Relaxed structures from a DFT study of the etch step (*Si)2(*SiF)GeF + HF(g) → (*Si)2GeF2 + *SiHF (HF breaking the Ge-Si dimer bond) on Si0.5Ge0.5(100)-(2×1), with one F on each dimer atom

They can include metastable forms and reference structures, such as a clean host or a free molecule. Learned potentials proposed many of the starting structures, and made any amorphous part.

A slab (F9Ge28H17Si28), relaxed in r2SCAN+rVV10 with the first 32 atoms held:
82
Lattice="11.0667 0 0 0 11.0667 0 0 0 25" pbc="T T F"
H 3.598 0.842 6.015
H 9.121 0.841 6.005
H 4.704 1.916 6.021
H 10.257 1.954 6.036
H 0.807 3.582 6.037
H 6.372 3.599 6.016
H 1.93 4.685 6.029
H 7.483 4.721 6.046
H 9.133 6.326 6.044
H 3.584 6.371 6
H 4.724 7.489 6.036
H 10.237 7.505 6.044
H 0.831 9.102 6.049
H 6.342 9.119 6.042
H 1.928 10.234 6.016
H 7.467 10.225 6.018
Ge 2.767 0 6.959
Ge 8.3 0 6.959
Si 0 2.767 6.959
Ge 5.533 2.767 6.959
Ge 2.767 5.533 6.959
Si 8.3 5.533 6.959
Si 0 8.3 6.959
Si 5.533 8.3 6.959
Si 1.383 1.383 8.343
Ge 6.917 1.383 8.343
Si 4.15 4.15 8.343
Ge 9.683 4.15 8.343
Si 1.383 6.917 8.343
Si 6.917 6.917 8.343
Ge 4.15 9.683 8.343
Ge 9.683 9.683 8.343
Si 2.727 2.808 9.673
Si 0.046 5.518 9.706
Ge 5.536 5.528 9.722
Ge 2.751 8.279 9.739
Si 8.263 8.3 9.687
Si 5.546 11.052 9.716
Ge 0.002 0.038 9.761
Ge 8.328 2.744 9.785
Ge 4.118 1.391 10.996
Ge 9.666 6.907 11.006
Si 1.37 4.132 11.122
Si 6.933 4.161 11.074
Si 1.4 9.696 11.069
Si 9.713 1.396 11.209
Ge 4.157 6.916 11.206
Ge 6.909 9.665 11.153
Ge 5.536 2.775 12.399
Si 8.279 5.542 12.38
Ge 0.003 8.319 12.406
Si 2.77 11.059 12.371
Si 0.035 2.762 12.543
Ge 2.726 5.496 12.603
Si 5.53 8.308 12.609
Ge 8.341 11.058 12.612
Si 1.419 1.292 13.808
Ge 9.666 4.216 13.842
Si 6.936 6.845 13.842
Si 4.104 9.761 13.83
Ge 6.842 1.397 13.946
Si 9.772 9.645 13.92
Ge 4.203 4.104 13.964
Ge 1.317 6.959 13.971
Ge 8.815 7.748 15.028
Si 5.01 0.427 15.118
Ge 3.258 2.16 15.094
Ge 7.773 3.327 15.107
Si 6.042 5.088 15.127
Si 10.545 6.01 15.138
Ge 2.258 8.904 15.109
Si 0.484 10.627 15.107
F 0.105 0.108 16.553
F 5.705 5.519 16.624
F 10.825 5.55 16.634
F 5.376 11.063 16.608
F 2.764 2.54 16.722
F 8.236 2.954 16.745
F 8.421 8.173 16.717
F 2.817 8.532 16.713
F 10.94 8.414 17.071
H 10.027 8.416 17.3

A slab (F9Ge28H17Si28), relaxed in r2SCAN+rVV10 with the first 32 atoms held:
82
Lattice="11.0667 0 0 0 11.0667 0 0 0 25" pbc="T T F"
H 3.598 0.842 6.015
H 9.121 0.841 6.005
H 4.704 1.916 6.021
H 10.257 1.954 6.036
H 0.807 3.582 6.037
H 6.372 3.599 6.016
H 1.93 4.685 6.029
H 7.483 4.721 6.046
H 9.133 6.326 6.044
H 3.584 6.371 6
H 4.724 7.489 6.036
H 10.237 7.505 6.044
H 0.831 9.102 6.049
H 6.342 9.119 6.042
H 1.928 10.234 6.016
H 7.467 10.225 6.018
Ge 2.767 0 6.959
Ge 8.3 0 6.959
Si 0 2.767 6.959
Ge 5.533 2.767 6.959
Ge 2.767 5.533 6.959
Si 8.3 5.533 6.959
Si 0 8.3 6.959
Si 5.533 8.3 6.959
Si 1.383 1.383 8.343
Ge 6.917 1.383 8.343
Si 4.15 4.15 8.343
Ge 9.683 4.15 8.343
Si 1.383 6.917 8.343
Si 6.917 6.917 8.343
Ge 4.15 9.683 8.343
Ge 9.683 9.683 8.343
Si 2.728 2.805 9.672
Si 0.046 5.52 9.702
Ge 5.538 5.528 9.724
Ge 2.749 8.281 9.741
Si 8.262 8.302 9.685
Si 5.548 11.051 9.715
Ge 0.003 0.039 9.765
Ge 8.329 2.741 9.785
Ge 4.12 1.388 10.997
Ge 9.662 6.905 10.999
Si 1.369 4.132 11.115
Si 6.935 4.158 11.073
Si 1.395 9.694 11.077
Si 9.713 1.397 11.216
Ge 4.16 6.92 11.207
Ge 6.912 9.669 11.153
Ge 5.537 2.775 12.399
Si 8.283 5.539 12.376
Ge 11.046 8.323 12.406
Si 2.774 11.056 12.377
Si 0.033 2.775 12.544
Ge 2.727 5.494 12.593
Si 5.548 8.302 12.609
Ge 8.342 11.057 12.621
Si 1.426 1.311 13.8
Si 6.971 6.854 13.837
Si 4.139 9.769 13.834
Ge 9.674 4.235 13.851
Ge 1.299 6.948 13.949
Si 9.758 9.637 13.942
Ge 6.85 1.408 13.951
Ge 4.21 4.115 13.961
Ge 2.251 8.913 15.027
Si 5.017 0.447 15.129
Ge 3.262 2.174 15.094
Ge 7.776 3.342 15.108
Si 6.049 5.108 15.117
Ge 8.805 7.764 15.109
Si 0.489 10.637 15.073
Si 10.547 6.022 15.177
F 0.191 0.044 16.564
F 5.361 0.016 16.623
F 5.694 5.538 16.61
F 10.904 5.49 16.632
F 2.765 2.55 16.722
F 8.231 2.966 16.747
F 8.218 8.187 16.691
F 2.621 8.54 16.733
F 0.107 8.253 17.071
H 1.017 8.283 17.312

A slab (F9Ge28H17Si28), relaxed in r2SCAN+rVV10 with the first 32 atoms held:
82
Lattice="11.0667 0 0 0 11.0667 0 0 0 25" pbc="T T F"
H 3.598 0.842 6.015
H 9.121 0.841 6.005
H 4.704 1.916 6.021
H 10.257 1.954 6.036
H 0.807 3.582 6.037
H 6.372 3.599 6.016
H 1.93 4.685 6.029
H 7.483 4.721 6.046
H 9.133 6.326 6.044
H 3.584 6.371 6
H 4.724 7.489 6.036
H 10.237 7.505 6.044
H 0.831 9.102 6.049
H 6.342 9.119 6.042
H 1.928 10.234 6.016
H 7.467 10.225 6.018
Ge 2.767 0 6.959
Ge 8.3 0 6.959
Si 0 2.767 6.959
Ge 5.533 2.767 6.959
Ge 2.767 5.533 6.959
Si 8.3 5.533 6.959
Si 0 8.3 6.959
Si 5.533 8.3 6.959
Si 1.383 1.383 8.343
Ge 6.917 1.383 8.343
Si 4.15 4.15 8.343
Ge 9.683 4.15 8.343
Si 1.383 6.917 8.343
Si 6.917 6.917 8.343
Ge 4.15 9.683 8.343
Ge 9.683 9.683 8.343
Si 2.729 2.804 9.679
Si 0.053 5.512 9.704
Ge 5.551 5.52 9.726
Ge 2.737 8.286 9.735
Si 8.256 8.307 9.684
Si 5.542 11.056 9.718
Ge 0.009 0.027 9.764
Ge 8.324 2.757 9.779
Ge 4.118 1.389 11.013
Ge 9.663 6.905 10.984
Si 1.372 4.129 11.129
Si 6.95 4.165 11.104
Si 1.39 9.68 11.099
Si 9.717 1.41 11.176
Ge 4.147 6.913 11.17
Ge 6.904 9.67 11.154
Ge 5.544 2.776 12.419
Si 8.319 5.562 12.402
Ge 11.03 8.287 12.423
Si 2.768 11.047 12.395
Si 0.022 2.754 12.538
Ge 8.339 0.038 12.577
Ge 2.739 5.508 12.588
Si 5.499 8.298 12.576
Si 1.43 1.312 13.82
Si 6.894 6.825 13.793
Si 4.118 9.751 13.849
Ge 9.67 4.213 13.858
Si 9.795 9.721 13.87
Ge 6.844 1.39 13.969
Ge 4.199 4.11 13.971
Ge 1.298 6.945 13.955
Ge 8.244 8.347 15.036
Si 5.016 0.417 15.142
Ge 3.285 2.149 15.097
Ge 7.773 3.326 15.12
Si 6.036 5.087 15.137
Ge 2.256 8.88 15.089
Si 0.51 10.635 15.098
Si 0.116 5.371 15.292
F 1.233 4.253 15.604
F 7.094 9.455 15.756
F 8.97 7.558 16.404
F 5.707 5.555 16.624
H 10.644 5.833 16.582
F 0.117 11.049 16.585
F 5.257 0.103 16.68
F 2.698 8.483 16.729
F 2.884 2.412 16.771
F 8.272 2.985 16.755

A slab (F9Ge28H17Si28), relaxed in r2SCAN+rVV10 with the first 32 atoms held:
82
Lattice="11.0667 0 0 0 11.0667 0 0 0 25" pbc="T T F"
H 3.598 0.842 6.015
H 9.121 0.841 6.006
H 4.704 1.916 6.021
H 10.257 1.954 6.036
H 0.807 3.582 6.037
H 6.372 3.599 6.017
H 1.93 4.685 6.029
H 7.483 4.721 6.046
H 9.133 6.326 6.044
H 3.584 6.371 6
H 4.724 7.488 6.036
H 10.237 7.505 6.044
H 0.831 9.102 6.049
H 6.342 9.119 6.042
H 1.928 10.234 6.017
H 7.467 10.225 6.018
Ge 2.767 0 6.959
Ge 8.3 0 6.959
Si 0 2.767 6.959
Ge 5.533 2.767 6.959
Ge 2.767 5.533 6.959
Si 8.3 5.533 6.959
Si 0 8.3 6.959
Si 5.533 8.3 6.959
Si 1.383 1.383 8.343
Ge 6.917 1.383 8.343
Si 4.15 4.15 8.343
Ge 9.683 4.15 8.343
Si 1.383 6.917 8.343
Si 6.917 6.917 8.343
Ge 4.15 9.683 8.343
Ge 9.683 9.683 8.343
Si 2.729 2.804 9.678
Si 0.053 5.512 9.704
Ge 5.551 5.521 9.725
Ge 2.737 8.286 9.735
Si 8.256 8.307 9.684
Si 5.542 11.055 9.719
Ge 0.008 0.026 9.764
Ge 8.323 2.756 9.78
Ge 4.117 1.389 11.013
Ge 9.662 6.905 10.984
Si 1.372 4.128 11.128
Si 6.949 4.166 11.104
Si 1.389 9.681 11.099
Si 9.716 1.409 11.177
Ge 4.149 6.913 11.17
Ge 6.904 9.67 11.155
Ge 5.543 2.777 12.419
Si 8.319 5.562 12.402
Ge 11.03 8.288 12.422
Si 2.767 11.048 12.395
Si 0.022 2.753 12.536
Ge 8.338 0.037 12.579
Ge 2.74 5.508 12.585
Si 5.5 8.298 12.578
Si 1.429 1.313 13.82
Si 6.896 6.824 13.796
Si 4.118 9.752 13.85
Ge 9.671 4.211 13.856
Si 9.795 9.719 13.872
Ge 6.843 1.391 13.968
Ge 4.198 4.111 13.971
Ge 1.3 6.945 13.951
Ge 8.237 8.355 15.04
Si 5.016 0.419 15.142
Ge 3.284 2.151 15.097
Ge 7.774 3.326 15.118
Si 6.036 5.086 15.138
Ge 2.257 8.879 15.088
Si 0.511 10.634 15.098
Si 0.107 5.381 15.289
F 1.219 4.268 15.635
F 7.072 9.478 15.716
F 8.93 7.6 16.441
F 5.708 5.553 16.624
H 10.61 5.868 16.56
F 0.119 11.048 16.585
F 5.253 0.108 16.681
F 2.697 8.48 16.727
F 2.881 2.414 16.77
F 8.272 2.984 16.753
